Relaxed surfaces of NdCrO3 (Pnma)

Miller indices refer to the conventional cell with roughly a = 5.5 Å, b = 7.7 Å, c = 5.4 Å. A slab's termination, or an adsorbate's site, needn't be the most stable one. Unless it was free, the lattice is the bulk crystal's, which may come from another functional.

A (121) slab (16 Cr, 16 Nd and 48 O atoms), relaxed in r2SCAN+U:
80
Lattice="7.7394 0 0 -0.127 10.9265 0 0 0 26.1072" pbc="T T F"
O 3.824 1.772 7.979
O 7.667 3.633 8.002
O 3.943 7.243 8.035
O -0.092 9.066 8.044
O 1.978 5.326 8.639
Nd 5.776 2.726 8.924
Nd 1.969 2.813 8.876
Cr 3.95 0.166 9.003
O 5.929 0.325 9.021
Cr 0.092 5.248 9.006
Cr 3.842 5.626 9.02
Nd 2.035 8.177 9.018
O 1.937 10.579 8.981
Cr -0.024 10.682 8.995
Nd 5.887 8.026 9.085
O 5.843 5.488 9.223
O 0.434 1.509 10.112
O 3.743 3.859 10.058
O 0.242 7.001 10.051
O 4.144 9.345 10.061
O 3.73 1.072 10.646
O 0.252 4.333 10.644
O 3.573 6.586 10.61
O 7.482 9.796 10.647
O 5.882 2.632 11.278
Nd 1.828 0.062 11.615
Nd 5.791 0.093 11.56
Cr 0.069 2.683 11.69
Cr 3.957 2.734 11.686
Nd 6.018 5.371 11.728
O 5.824 7.745 11.653
Cr 0.017 8.131 11.682
Cr 3.891 8.195 11.681
O 1.948 8.592 11.681
Nd 2.083 5.302 11.84
O 2.013 2.767 12.074
O 7.589 1.079 12.814
O 4.164 4.356 12.787
O 0.311 6.541 12.811
O 4.247 9.716 12.884
O 7.425 3.882 13.223
O 4.211 1.593 13.293
O 3.623 7.057 13.296
O 7.509 9.242 13.32
O 1.92 10.831 14.033
Nd 1.85 8.295 14.267
O 1.985 5.006 14.426
Cr 0.042 5.403 14.426
Cr 3.916 5.467 14.425
Nd 5.655 8.227 14.38
Cr -0.024 10.864 14.421
Cr 3.865 10.915 14.417
Nd 2.232 2.609 14.493
Nd 6.009 2.579 14.547
O 5.848 5.853 14.454
O 5.917 0.039 14.829
O 0.33 1.6 15.461
O 4.191 3.802 15.461
O 0.36 7.012 15.497
O 3.681 9.264 15.463
O 3.626 1.162 15.995
O 7.529 4.252 16.046
O 0.19 9.739 16.049
O 3.691 6.597 16.056
O 5.83 8.11 16.884
Nd 5.786 5.572 17.022
O 5.871 2.346 17.086
Cr 0.11 2.505 17.104
Cr 3.957 2.916 17.112
O 1.996 3.019 17.126
Nd 1.899 5.421 17.089
Cr 0.091 7.971 17.087
Cr 3.841 8.35 17.101
Nd 1.964 10.785 17.231
Nd 5.897 10.872 17.184
O 1.955 8.272 17.468
O 0.236 0.899 18.128
O 4.025 4.532 18.063
O -0.01 6.355 18.073
O 4.006 9.965 18.105

A (001) slab (8 Cr, 8 Nd and 24 O atoms), relaxed in r2SCAN+U:
40
Lattice="5.5173 0 0 0 7.714 0 0 0 25.9463" pbc="T T F"
O 3.717 3.976 7.985
O 3.717 7.595 7.985
O 5.463 1.929 8.612
Nd 3.013 1.929 8.916
Nd 2.656 5.785 8.871
Cr 5.359 0.038 8.953
Cr 5.359 3.82 8.953
O 0.146 5.786 9.137
O 1.581 0.281 10.047
O 1.58 3.576 10.047
O 4.416 0.293 10.565
O 4.416 3.564 10.565
O 2.931 5.786 11.161
Nd 0.325 1.929 11.543
Cr 2.777 3.871 11.624
Nd 5.353 5.786 11.614
Cr 2.777 7.7 11.624
O 2.694 1.929 12.041
O 1.202 4.213 12.761
O 1.202 7.358 12.761
O 3.961 4.213 13.186
O 3.961 7.358 13.186
O 5.453 1.928 13.905
Cr 0.018 3.871 14.322
Nd 2.594 5.785 14.332
Cr 0.018 7.7 14.322
Nd 3.084 1.928 14.403
O 0.172 5.785 14.785
O 1.658 0.293 15.381
O 1.657 3.564 15.381
O 4.339 0.281 15.899
O 4.339 3.576 15.899
O 2.905 5.785 16.81
Cr 2.6 0.037 16.993
Nd 0.255 1.928 17.03
Cr 2.6 3.819 16.993
Nd 5.415 5.786 17.075
O 2.704 1.928 17.334
O 0.959 3.976 17.961
O 0.959 7.595 17.961

A (100) slab (8 Cr, 8 Nd and 24 O atoms), relaxed in r2SCAN+U:
40
Lattice="5.4275 0 0 0 7.714 0 0 0 26.1275" pbc="T T F"
O 0.945 3.975 7.992
O 0.945 7.595 7.991
Nd 0.144 1.928 8.795
O 3.102 5.785 8.785
O 2.445 1.928 9.008
Cr 2.567 3.933 8.976
Cr 2.567 7.637 8.976
Nd 0.028 5.786 9.111
O 4.278 0.294 10.074
O 4.278 3.563 10.074
O 1.638 4.178 10.596
O 1.638 7.393 10.596
Nd 2.853 1.928 11.411
O 5.029 5.785 11.585
O 0.45 1.928 11.685
Cr 0.012 3.873 11.668
Cr 0.012 7.697 11.668
Nd 2.714 5.785 11.986
O 3.884 0.317 12.847
O 3.884 3.54 12.847
O 1.17 4.174 13.281
O 1.17 7.397 13.281
Nd 0 1.928 14.141
O 3.164 5.785 14.443
Cr 2.725 0.016 14.46
O 2.315 1.928 14.543
Cr 2.725 3.84 14.46
Nd 0.139 5.785 14.717
O 4.352 0.321 15.532
O 4.352 3.536 15.532
O 1.565 4.151 16.053
O 1.565 7.42 16.053
Nd 2.741 1.929 17.017
O 5.159 5.785 17.12
Cr 5.281 0.076 17.151
Cr 5.281 3.78 17.152
O 0.388 1.928 17.342
Nd 2.858 5.785 17.332
O 3.659 0.118 18.136
O 3.659 3.738 18.136

A (201) slab (20 Cr, 20 Nd and 60 O atoms, net moment 0.3 μB), relaxed in r2SCAN+U with the first 37 atoms held:
100
Lattice="7.714 0 0 0 12.1767 0 0 0 27.725" pbc="T T F"
Cr 0 2.339 11.556
Cr 3.857 2.339 11.556
O 5.786 2.682 11.845
Nd 1.929 8.364 11.806
O 4.189 0.41 11.884
O 7.382 0.41 11.884
O 4.189 6.88 12.078
O 7.382 6.88 12.078
Nd 5.786 4.922 12.587
O 5.786 10.411 12.678
Cr 0 10.846 12.786
Cr 3.857 10.846 12.786
O 1.929 11.281 12.893
Nd 1.929 4.593 12.984
O 0.332 2.635 13.494
O 3.525 2.635 13.494
O 1.929 6.833 13.727
O 0.332 9.106 13.688
O 3.525 9.106 13.688
Nd 5.786 1.152 13.765
Cr 0 7.177 14.016
Cr 3.857 7.177 14.016
Nd 1.929 1.025 14.266
O 4.189 5.248 14.343
O 7.382 5.248 14.343
O 5.786 7.52 14.304
O 4.189 11.719 14.537
O 7.382 11.719 14.537
Nd 5.786 9.761 15.047
O 5.786 3.072 15.138
Cr 0 3.508 15.245
Cr 3.857 3.508 15.245
O 1.929 3.943 15.353
Nd 1.929 9.431 15.444
O 0.332 7.474 15.953
O 3.525 7.474 15.953
O 1.929 11.672 16.186
O 5.767 1.162 7.713
Cr 0.017 1.118 8.017
Cr 3.839 1.104 8.049
O 1.941 1.586 7.955
Nd 1.927 7.03 8.311
O 0.284 5.087 8.556
O 3.566 5.089 8.555
O 1.932 9.348 8.638
O 0.167 11.633 8.881
O 3.69 11.652 8.878
Nd 5.8 3.854 8.962
Cr 0.046 9.677 9.172
Cr 3.813 9.671 9.175
Nd 1.926 3.565 9.383
O 3.959 7.773 9.405
O 7.614 7.768 9.406
O 5.784 9.93 9.424
O 4.16 2.17 9.542
O 7.403 2.181 9.549
Nd 5.797 0.015 10.117
O 5.786 5.652 10.276
Cr 3.865 6.005 10.319
Cr 7.707 6.008 10.322
O 1.929 6.341 10.482
Nd 1.921 11.931 10.533
O 0.374 9.982 11.004
O 3.477 9.988 11
O 1.929 1.997 11.238
O 0.29 4.264 11.219
O 3.567 4.261 11.214
Nd 5.788 8.442 11.311
O 0.386 1.768 16.146
O 3.47 1.768 16.145
Nd 5.785 6.036 16.247
Cr 0.025 12.032 16.529
Cr 3.832 12.032 16.529
O 5.786 0.202 16.816
Nd 1.928 5.893 16.825
O 4.173 10.082 16.754
O 7.398 10.082 16.754
O 4.211 4.439 16.947
O 7.36 4.439 16.947
O 5.786 8.047 17.514
Nd 5.786 2.448 17.624
Cr 0.007 8.352 17.716
Cr 3.85 8.352 17.715
O 1.929 8.742 17.73
Nd 1.928 1.984 18.128
O 0.372 12.129 18.467
O 3.485 12.129 18.467
O 1.929 4.395 18.619
O 0.104 6.599 18.578
O 3.753 6.599 18.578
Nd 5.786 10.752 18.586
Cr 3.892 4.597 18.813
Cr 7.679 4.597 18.813
O 3.999 2.769 19.062
O 7.572 2.769 19.062
Nd 1.929 10.545 19.058
O 5.785 4.974 19.254
O 4.204 9.241 19.453
O 7.367 9.241 19.453
Nd 5.786 7.275 19.69

A (131) slab (20 Cr, 20 Nd and 60 O atoms), relaxed in r2SCAN+U with the first 41 atoms held:
100
Lattice="7.7394 0 0 3.6793 13.937 0 0 0 27.4263" pbc="T T F"
O 5.739 10.063 11.484
O 8.074 2.845 11.649
O 7.973 5.656 11.698
Nd 5.49 12.419 11.835
Nd 9.44 12.486 11.79
O 5.866 1.115 12.002
O 3.491 5.137 12.043
O 4.141 7.835 12.167
Cr 3.933 1.047 12.446
Cr 7.803 1.047 12.446
O 7.405 8.197 12.724
O 8.055 10.894 12.848
O 2 0.979 12.889
Nd 2.106 3.545 13.101
Nd 6.056 3.613 13.056
O 3.572 10.376 13.193
O 11.211 13.187 13.242
O 5.806 5.969 13.407
Cr 3.87 6.404 13.516
Cr 7.739 6.404 13.516
O 1.933 6.84 13.625
O 4.167 2.433 13.84
O 7.947 13.559 13.791
Nd 5.633 9.264 13.932
Nd 9.423 9.196 13.976
O 5.739 11.83 14.143
O 7.424 1.914 14.185
O 8.074 4.612 14.309
Cr 3.806 11.762 14.587
Cr 7.676 11.762 14.587
O 3.599 4.974 14.865
O 4.248 7.672 14.989
O 9.613 11.693 15.031
Nd 6.039 0.323 15.243
Nd 2.249 0.39 15.198
O 7.505 7.153 15.334
O 7.405 9.964 15.383
O 2 2.746 15.549
Cr 3.933 3.182 15.658
Cr 7.803 3.182 15.658
O 5.866 3.618 15.767
O 3.679 11.25 7.955
O 3.787 0.879 8.61
O 7.637 2.728 8.972
Nd 5.69 10.15 9.028
Nd 9.825 10.077 8.961
O 5.71 12.507 9.192
Cr 3.756 12.689 9.216
Cr 7.604 13.044 9.282
O 9.586 13.187 9.314
O 3.917 8.863 9.608
Nd 5.753 1.664 9.745
Nd 1.919 1.763 9.697
O 4.04 6.09 9.683
O 7.26 8.409 9.779
O 1.97 4.287 9.897
O 7.914 11.077 9.883
Cr 7.826 4.111 10.303
Cr 3.868 4.38 10.369
O 0.402 0.186 10.626
O 5.848 4.2 10.583
O 3.492 11.406 10.595
Nd 2.187 6.804 10.94
Nd 5.886 6.79 10.951
O 3.675 2.479 11.069
O 7.399 13.559 11.077
O 9.599 9.206 11.233
Cr 7.669 9.594 11.349
Cr 3.785 9.585 11.435
O 4.116 10.312 15.876
O 4.024 13.159 15.9
Nd 1.783 6.099 16.194
O 4.21 1.346 16.339
O 7.335 12.602 16.342
Nd 5.818 5.999 16.402
O 9.679 8.665 16.351
Cr 3.909 8.492 16.623
Cr 7.69 8.553 16.884
O 7.559 1.673 16.988
O 8.131 4.427 17.072
O 5.727 8.61 17.121
Nd 9.668 11.149 17.317
Nd 5.873 11.035 17.363
O 3.686 3.909 17.466
O 3.73 6.751 17.466
O 9.568 13.548 17.659
Cr 3.813 13.663 17.711
O 2.011 0.22 17.833
Cr 3.968 0.17 17.809
O 7.884 6.885 17.864
O 7.851 10.087 18.108
Nd 1.847 2.624 18.325
Nd 5.831 2.741 18.266
O 3.923 11.885 18.366
O 5.778 5.113 18.616
Cr 3.759 5.341 18.662
Cr 7.82 5.152 18.802
O 4.025 1.534 19.062
O 2.024 5.071 19.16
O 7.714 3.312 19.47

A (112) slab (20 Cr, 20 Nd and 60 O atoms), relaxed in r2SCAN+U with the first 36 atoms held:
100
Lattice="9.484 0 0 -3.0647 10.4887 0 0 0 27.3382" pbc="T T F"
O 5.15 4.376 11.63
Nd 6.457 1.994 11.669
O -0.336 9.588 11.65
O 3.866 10.14 11.817
Nd 4.632 6.888 11.881
O 0.948 4.268 12.197
Cr 3.137 0.889 12.404
Cr 1.605 6.133 12.404
O 2.262 7.998 12.612
Nd -1.422 5.377 12.928
O 8.827 2.126 12.991
Nd 6.237 10.271 13.14
O 3.545 2.678 13.158
O -1.941 7.889 13.178
O 3.232 5.47 13.316
O 4.647 0.084 13.401
Cr 4.742 4.213 13.565
Cr 3.21 9.457 13.565
O 4.837 8.342 13.729
O 6.252 2.956 13.815
O 1.941 0.536 13.953
O 5.939 5.747 13.973
Nd 0.183 8.643 13.991
O 0.657 6.3 14.14
Nd 1.422 3.048 14.203
O 7.222 0.428 14.519
Cr 7.879 2.293 14.727
Cr 6.347 7.537 14.727
O -0.948 4.158 14.934
Nd 4.852 1.537 15.25
O 2.553 8.775 15.313
O 4.334 4.049 15.501
Nd 3.027 6.431 15.462
O 6.755 9.327 15.48
O 0.023 1.629 15.638
O -1.628 6.733 15.724
O 1.507 6.727 8.093
Cr 0.533 8.381 8.083
O 6.052 10.007 8.404
O 7.522 4.935 8.459
Nd 7.898 2.518 8.555
O 0.66 10.184 8.645
Nd 6.273 7.675 8.75
O 3.013 2.24 8.858
Cr 4.662 1.376 9.015
O 4.829 5.769 8.997
Cr 3.169 6.624 9.011
O 6.404 0.423 9.147
O -0.98 8.068 9.202
O 5.804 2.956 9.37
O 0.481 3.326 9.411
Nd 1.595 0.4 9.494
Nd -0.04 5.559 9.532
O 4.023 8.166 9.739
Cr 6.258 4.75 9.978
Cr 4.854 10.055 9.996
O 8.539 1.341 10.396
O 2.503 5.911 10.587
Nd 1.901 9.354 10.739
Nd 3.046 3.533 10.759
O 6.788 6.526 10.772
O 4.38 1.194 10.887
O 6.427 9.187 10.891
O 7.835 3.925 10.978
Cr 0.004 2.795 11.274
Cr -1.492 8.059 11.274
O 1.621 1.684 11.422
O -0.024 6.788 11.508
Cr 1.547 0.37 15.883
Cr -0.015 5.611 15.883
O 1.632 4.512 16.049
O 0.012 9.632 16.072
O 2.734 1.912 16.238
O 5.174 7.035 16.206
Nd 6.403 4.83 16.337
O 6.864 2.49 16.388
O 0.93 7.025 16.834
Nd 4.601 9.749 16.807
Cr 3.181 3.679 17.126
Cr 1.586 8.895 17.119
O 5.339 0.323 17.32
O -0.605 4.856 17.614
Nd -1.539 8.308 17.636
O 1.205 0.294 17.781
Nd -0.07 2.415 17.829
O 3.617 5.462 17.751
O 3.194 8.068 17.899
O 4.644 2.798 18.021
Cr 6.363 1.907 18.121
Cr 4.813 7.046 18.083
O 7.861 0.847 18.384
O 6.552 6.032 18.431
O 5.83 8.56 18.374
Nd 3.271 0.905 18.476
O 1.924 3.359 18.629
Nd 1.481 5.73 18.684
O 0.427 9.088 18.673
O 7.391 3.303 19.1
Cr 7.815 5.007 19.143
O -0.428 5.655 20.124

A (101) slab (12 Cr, 12 Nd and 36 O atoms), relaxed in r2SCAN+U with the first 24 atoms held:
60
Lattice="7.714 0 0 0 7.7394 0 0 0 27.0475" pbc="T T F"
O 1.929 7.378 11.549
O 4.189 5.679 11.629
O 7.382 5.679 11.629
O 5.786 3.364 11.692
Cr 0 3.743 11.932
Cr 3.857 3.743 11.932
Cr 0 7.612 11.932
Cr 3.857 7.612 11.932
O 0.332 1.806 12.234
O 3.525 1.806 12.234
O 1.929 4.121 12.172
O 5.786 0.107 12.314
Nd 5.786 5.785 13.649
Nd 5.786 1.995 13.73
O 4.189 4.014 13.869
O 7.382 4.014 13.869
O 0.332 7.278 13.863
O 3.525 7.278 13.863
Nd 1.929 1.557 14.002
Nd 1.929 5.506 14.083
O 1.929 3.445 15.418
O 4.189 1.746 15.498
O 7.382 1.746 15.498
O 5.786 7.17 15.561
O 0.029 1.875 8.012
O 3.827 1.875 8.012
O 5.785 7.562 8.028
Cr 3.968 3.722 8.224
Cr 7.602 3.723 8.224
Cr 0.021 7.645 8.167
Cr 3.835 7.645 8.167
O 0.144 5.651 8.359
O 3.712 5.65 8.359
O 5.785 3.879 8.495
O 1.928 7.651 8.486
Nd 5.785 1.804 9.768
Nd 5.785 5.906 9.808
O 4.142 0.151 10.026
O 7.429 0.151 10.026
O 0.445 3.539 9.975
O 3.412 3.538 9.975
Nd 1.928 5.611 10.041
Nd 1.928 1.619 10.1
Cr 3.862 3.658 15.837
Cr 7.709 3.658 15.837
Cr 0.006 7.561 15.821
Cr 3.851 7.561 15.821
O 1.928 0.191 16.041
O 5.785 3.975 16.133
O 0.309 5.604 16.182
O 3.547 5.604 16.182
Nd 5.785 1.902 17.435
Nd 5.786 5.924 17.482
O 4.265 0.073 17.736
O 7.306 0.074 17.735
O 0.141 3.293 17.828
O 3.717 3.294 17.828
Nd 1.929 4.866 17.879
Nd 1.928 0.81 18.22
O 1.928 6.631 19.179

A (130) slab (20 Cr, 20 Nd and 60 O atoms), relaxed in r2SCAN+U with the first 40 atoms held:
100
Lattice="5.4275 0 0 0 18.2612 0 0 0 27.9905" pbc="T T F"
O 1.143 16.306 11.69
Cr 0 8.372 11.882
Cr 2.714 17.503 11.882
O 4.285 0.439 12.073
O 1.143 9.956 12.254
Nd 5.371 4.829 12.358
O 4.991 14.096 12.421
O 2.277 5.149 12.507
Nd 2.657 14.416 12.57
O 3.856 9.289 12.675
O 1.571 0.545 12.855
Cr 0 1.742 13.047
Cr 2.714 10.873 13.047
O 3.856 2.939 13.239
O 1.571 12.457 13.419
Nd 2.771 7.33 13.523
O 3.151 16.596 13.587
O 0.437 7.65 13.672
Nd 0.057 16.916 13.736
O 4.285 11.789 13.84
O 1.143 3.046 14.02
Cr 2.714 4.243 14.212
Cr 0 13.373 14.212
O 4.285 5.44 14.404
O 1.143 14.957 14.584
Nd 5.371 9.83 14.689
O 4.991 0.836 14.752
O 2.277 10.15 14.838
Nd 2.657 1.156 14.901
O 3.856 14.29 15.005
O 1.571 5.546 15.186
Cr 0 6.743 15.377
Cr 2.714 15.874 15.377
O 3.856 7.94 15.569
O 1.571 17.458 15.75
O 3.151 3.336 15.917
Nd 2.771 12.331 15.854
O 0.437 12.651 16.003
Nd 0.057 3.656 16.066
O 4.285 16.79 16.171
O 5.071 4.68 7.905
O 3.772 17.662 8.039
Nd 2.811 4.446 8.127
Cr 2.855 1.047 8.271
O 1.669 2.598 8.796
O 2.928 6.714 8.908
Nd 2.812 15.882 8.942
O 0.551 16.022 9.073
O 4.282 1.95 9.176
Nd 5.284 6.752 9.237
O 1.59 11.153 9.38
Cr 0.042 3.444 9.474
O 4.163 13.822 9.646
Cr 2.734 12.57 9.763
O 4.973 8.988 10.045
Nd 5.319 18.131 9.955
O 1.125 4.997 10.059
O 2.226 0.116 10.175
O 3.83 4.375 10.296
Nd 2.672 9.325 10.292
O 1.545 13.761 10.533
Cr 0.005 15.039 10.643
Cr 2.662 5.913 10.754
O 3.887 16.243 10.917
Nd 2.755 2.296 11.168
O 1.559 7.461 11.164
O 3.292 11.574 11.245
O 0.415 2.666 11.324
Nd 0.163 11.901 11.315
O 4.293 6.785 11.483
O 1.146 8.017 16.354
Cr 0.002 0.104 16.493
Cr 2.732 9.276 16.624
O 4.275 10.486 16.772
O 1.168 1.668 16.907
Nd 5.349 14.835 17.017
O 4.923 5.802 17.107
O 2.262 15.228 17.17
O 3.933 1.048 17.299
Nd 2.587 6.214 17.277
O 1.421 10.481 17.565
Cr 0.061 11.87 17.663
Cr 2.767 2.566 17.799
O 3.885 13.079 17.846
O 1.548 4.149 18.074
O 3.263 8.269 18.194
Nd 2.763 17.456 18.205
Nd 0.078 8.611 18.289
O 0.406 17.564 18.277
O 1.109 13.199 18.535
O 4.388 3.489 18.565
Cr 0.109 5.084 18.74
Cr 2.62 14.274 18.752
O 0.948 6.663 19.142
O 4.183 15.577 19.07
O 2.33 1.43 19.324
Nd 0.079 1.51 19.276
O 1.642 15.758 19.802
Cr 0.064 16.529 19.803
O 5.017 17.918 20.685

A (102) slab (20 Cr, 20 Nd and 60 O atoms), relaxed in r2SCAN+U:
100
Lattice="7.714 0 0 0 12.2972 0 0 0 27.8156" pbc="T T F"
O 5.592 2.101 7.978
Cr 3.919 2.497 8.014
Nd 5.802 8.928 8.141
O 4.272 10.681 8.501
O 7.431 10.675 8.51
O 3.616 4.124 8.664
O 5.786 5.955 8.671
O 0.171 4.196 8.866
Nd 5.92 0.039 9.105
Cr 0.027 6.044 9.147
Cr 3.875 6.067 9.136
Nd 1.852 11.867 9.278
O 3.365 1.454 9.404
O 1.959 6.164 9.437
O 4.218 7.979 9.446
O 7.355 8.004 9.462
O 0.325 1.31 9.586
Nd 5.908 3.833 9.965
O 1.934 9.657 10.004
Nd 1.782 3.424 10.247
Cr 0.051 9.716 10.29
Cr 3.823 9.756 10.257
O 5.793 9.875 10.618
O 4.248 5.698 10.934
O 7.387 5.774 10.995
O 3.503 11.529 11.126
O 5.77 0.839 11.214
O 0.308 11.475 11.212
Nd 5.785 7.462 11.369
Cr 0.03 1.124 11.5
Cr 3.818 1.158 11.492
Nd 1.935 7.12 11.554
O 4.234 3.056 11.719
O 7.382 3.081 11.735
O 1.928 1.457 11.842
O 0.301 8.814 12.015
O 3.568 8.836 11.994
O 1.925 4.726 12.228
Cr 3.862 4.765 12.64
Cr -0.001 4.798 12.684
Nd 5.806 11.174 12.689
Nd 1.942 10.669 12.762
O 5.788 4.919 13.119
O 4.167 0.781 13.397
O 7.387 0.79 13.453
O 3.551 6.528 13.545
O 0.312 6.526 13.595
O 5.793 8.221 13.592
Nd 5.777 2.541 13.677
Cr 0.006 8.465 13.919
Cr 3.863 8.465 13.898
Nd 1.92 2.092 14.14
O 1.936 8.709 14.225
O 4.169 10.404 14.222
O 7.408 10.402 14.272
O 3.531 3.843 14.364
O 0.31 3.851 14.42
O 1.931 12.012 14.698
Nd 1.949 5.756 15.128
Nd 5.799 6.261 15.056
Cr 3.856 12.132 15.134
Cr 0.005 12.165 15.177
O 5.782 12.204 15.589
O 4.158 8.116 15.802
O 7.425 8.094 15.823
O 5.785 3.176 15.975
O 0.377 1.577 16.098
O 3.526 1.552 16.082
Cr 3.887 3.509 16.317
Cr 7.675 3.475 16.325
Nd 5.792 9.81 16.263
Nd 1.928 9.468 16.449
O 1.913 3.794 16.603
O 4.164 5.455 16.605
O 7.36 5.401 16.691
O 3.53 11.156 16.821
O 0.391 11.232 16.883
O 1.936 7.055 17.199
Cr 3.907 7.214 17.527
Nd 5.639 1.209 17.57
Cr 7.68 7.174 17.561
O 5.791 7.273 17.813
Nd 2.051 0.8 17.852
O 4.183 3.323 18.231
O 7.222 3.179 18.413
O 3.498 8.926 18.355
O 0.361 8.951 18.371
O 5.816 10.766 18.381
Nd 5.709 5.063 18.54
Nd 2.063 4.593 18.713
Cr 0.018 10.863 18.681
Cr 3.884 10.886 18.67
O 4.028 0.437 18.95
O 1.929 10.975 19.146
O 7.472 0.509 19.154
O 0.415 6.249 19.316
O 3.573 6.254 19.307
Nd 1.945 8.001 19.677
Cr 0.062 2.136 19.803
O 1.735 2.532 19.838

A (111) slab (12 Cr, 12 Nd and 36 O atoms), relaxed in r2SCAN+U with the first 23 atoms held:
60
Lattice="7.7394 0 0 3.8062 8.63 0 0 0 26.3994" pbc="T T F"
O 7.424 6.777 11.219
O 2.06 0.41 11.747
O 7.532 3.995 11.722
Cr 3.933 8.608 11.868
Cr 7.803 8.608 11.868
O 4.267 4.591 12.014
O 9.74 8.176 11.99
O 4.375 1.81 12.518
Nd 6.039 5.92 12.927
Nd 9.989 5.956 12.855
O 7.632 1.53 13.075
O 2.06 3.265 13.178
O 4.267 7.446 13.446
Cr 3.997 3.426 13.598
Cr 7.866 3.426 13.598
O 7.532 8.036 13.749
O 5.933 3.587 14.017
O 8.1 5.321 14.12
Nd 1.954 0.932 14.268
Nd 5.744 0.896 14.341
O 3.618 5.042 14.677
O 3.726 2.26 15.181
O 9.799 7.306 15.205
O 3.905 8.22 8.134
O 5.839 1.586 8.349
Cr 7.82 1.462 8.489
O 2.066 1.378 8.593
Cr 3.968 1.73 8.597
O 7.934 6.502 8.652
O 7.917 3.433 9.207
Nd 5.949 7.683 9.346
Nd 9.814 7.7 9.418
O 3.773 3.284 9.586
O 5.809 5.112 9.765
O 4.177 0.506 9.979
Cr 7.77 5.201 9.961
Cr 3.982 5.122 10.236
O 7.584 1.119 10.347
O 9.752 5.301 10.485
Nd 5.895 2.751 10.639
O 4.118 7 10.727
Nd 1.78 2.697 10.77
Cr 3.994 6.849 15.287
Cr 7.869 6.84 15.37
O 5.931 6.45 15.525
O 8.169 2.923 15.602
O 0.541 0.056 15.922
Nd 6.177 4.197 16.257
Nd 2.319 4.244 16.455
O 5.987 1.501 16.726
O 7.641 8.407 16.676
Cr 4.012 1.78 16.98
O 8.197 5.712 17.017
Cr 7.961 1.619 17.111
O 3.74 6.316 17.183
O 2.14 1.792 17.473
O 4.32 3.559 17.477
Nd 9.817 7.813 17.56
Nd 5.599 7.808 17.671
O 7.762 0.291 18.555

A (201) slab (20 Cr, 20 Nd and 60 O atoms), relaxed in r2SCAN+U:
100
Lattice="7.714 0 0 0 12.1767 0 0 0 27.8161" pbc="T T F"
O 2.173 2.053 7.455
Cr 3.524 1.161 7.941
Nd 1.917 7.087 8.226
O 0.257 5.142 8.469
O 3.517 5.16 8.472
O 1.936 9.38 8.595
O 3.693 11.684 8.667
Nd 5.869 3.939 8.843
O 0.19 11.602 8.886
Cr 0.044 9.744 9.101
Cr 3.811 9.726 9.082
Nd 1.854 3.599 9.205
O 4.33 2.104 9.308
O 3.966 7.809 9.337
O 7.596 7.77 9.334
O 5.769 9.999 9.298
O 7.281 2.269 9.499
Nd 5.959 0.174 9.877
O 5.78 5.678 10.22
Cr 3.846 6.009 10.22
Cr 7.707 6.04 10.243
O 1.923 6.353 10.399
Nd 1.87 11.898 10.41
O 3.458 10.001 10.915
O 1.94 2.002 11.027
O 0.349 9.927 10.975
O 3.548 4.256 11.105
Nd 5.788 8.445 11.096
O 0.284 4.309 11.184
Cr 3.866 2.336 11.412
Cr 7.7 2.383 11.412
O 4.253 0.42 11.722
O 5.774 2.721 11.735
Nd 1.935 8.333 11.725
O 7.385 0.42 11.754
O 4.167 6.894 11.978
O 7.404 6.916 11.986
Nd 5.794 4.938 12.525
O 5.791 10.364 12.567
Cr 7.703 10.85 12.693
Cr 3.88 10.875 12.66
O 1.928 11.305 12.793
Nd 1.933 4.603 12.886
O 3.508 2.617 13.349
O 0.357 2.625 13.395
Nd 5.785 1.156 13.61
O 1.929 6.849 13.626
O 0.328 9.118 13.593
O 3.529 9.114 13.56
Cr 0.002 7.178 13.915
Cr 3.859 7.176 13.901
Nd 1.928 1.021 14.205
O 4.185 5.236 14.222
O 5.786 7.505 14.189
O 7.386 5.24 14.255
O 4.214 11.729 14.42
O 7.365 11.737 14.466
Nd 5.79 9.751 14.929
O 5.786 3.049 15.022
Cr 3.846 3.504 15.122
Cr 0.023 3.479 15.156
O 1.934 3.99 15.249
Nd 1.937 9.416 15.291
O 3.548 7.439 15.829
O 0.311 7.46 15.838
O 0.396 1.758 16.093
O 3.529 1.758 16.061
Nd 5.792 6.022 16.091
O 1.917 11.634 16.079
Cr 0.009 12.017 16.403
Cr 3.843 11.97 16.404
O 4.141 10.045 16.631
Nd 1.931 5.909 16.719
O 7.405 10.098 16.711
O 5.797 0.175 16.788
O 4.207 4.427 16.84
O 7.315 4.353 16.9
Nd 5.726 2.456 17.406
O 5.78 8.002 17.417
Cr 3.85 8.314 17.573
Cr 7.704 8.345 17.596
O 1.923 8.676 17.595
Nd 2.102 2.004 17.938
O 3.424 12.084 18.317
O 0.473 0.073 18.507
O 1.912 4.356 18.517
O 0.109 6.545 18.479
O 3.739 6.585 18.481
Nd 5.712 10.755 18.611
Cr 3.901 4.61 18.714
Cr 7.669 4.628 18.733
O 4.047 2.752 18.929
Nd 2.012 10.414 18.974
O 7.551 2.669 19.148
O 5.793 4.974 19.22
O 4.114 9.213 19.347
O 7.374 9.194 19.344
Nd 5.774 7.267 19.59
Cr 7.384 1.015 19.876
O 6.034 0.123 20.362
